Relaxed crystal structures

Ba3Zn2As4 (C2/m), relaxed in r2SCAN:
{"group": "C2/m", "cell": {"a": 17.376, "b": 4.491, "c": 7.256, "beta": 116.5}, "sites": [["Ba", "2d", 0, 0.5, 0.5], ["Ba", "4i", 0.6441, 0, 0.2037], ["Zn", "4i", 0.8293, 0, 0.1184], ["As", "4i", 0.2939, 0, 0.2492], ["As", "4i", 0.9884, 0, 0.1565]]}

Ba2Zn2As2O (C2/m), relaxed in r2SCAN:
{"group": "C2/m", "cell": {"a": 12.229, "b": 4.128, "c": 7.495, "beta": 122.58}, "sites": [["Ba", "4i", 0.5441, 0, 0.2851], ["Zn", "4i", 0.1906, 0, 0.0812], ["As", "4i", 0.8093, 0, 0.2707], ["O", "2a", 0, 0, 0]]}

Ba2Zn2As2O (P-6m2), relaxed in r2SCAN:
{"group": "P-6m2", "cell": {"a": 4.369, "c": 9.842}, "sites": [["Ba", "1a", 0, 0, 0], ["Ba", "1b", 0, 0, 0.5], ["Zn", "2h", "1/3", "2/3", 0.2886], ["As", "2i", "2/3", "1/3", 0.2248], ["O", "1d", "1/3", "2/3", 0.5]]}

Ba3Zn2As2O2 (R-3m), relaxed in r2SCAN:
{"group": "R-3m", "cell": {"a": 4.449, "c": 37.071}, "sites": [["Ba", "3a", 0, 0, 0], ["Ba", "6c", 0, 0, 0.1285], ["Zn", "6c", 0, 0, 0.2579], ["As", "6c", 0, 0, 0.3912], ["O", "6c", 0, 0, 0.2027]]}

Ba2Zn2As2O (P-4m2), relaxed in r2SCAN:
{"group": "P-4m2", "cell": {"a": 4.129, "c": 9.689}, "sites": [["Ba", "2g", 0, 0.5, 0.6615], ["Zn", "1a", 0, 0, 0], ["Zn", "1b", 0.5, 0.5, 0], ["As", "2g", 0, 0.5, 0.1558], ["O", "1d", 0, 0, 0.5]]}

Ba3Zn2As2O2 (C2/m), relaxed in r2SCAN:
{"group": "C2/m", "cell": {"a": 13.073, "b": 4.065, "c": 8.836, "beta": 120.78}, "sites": [["Ba", "2a", 0, 0, 0], ["Ba", "4i", 0.657, 0, 0.7612], ["Zn", "4i", 0.317, 0, 0.6585], ["As", "4i", 0.9005, 0, 0.5949], ["O", "4i", 0.3258, 0, 0.9024]]}

Ba3Zn2As2O2 (R-3m), relaxed in r2SCAN:
{"group": "R-3m", "cell": {"a": 4.133, "c": 41.5}, "sites": [["Ba", "3a", 0, 0, 0], ["Ba", "6c", 0, 0, 0.4068], ["Zn", "6c", 0, 0, 0.1893], ["As", "6c", 0, 0, 0.1266], ["O", "6c", 0, 0, 0.2966]]}
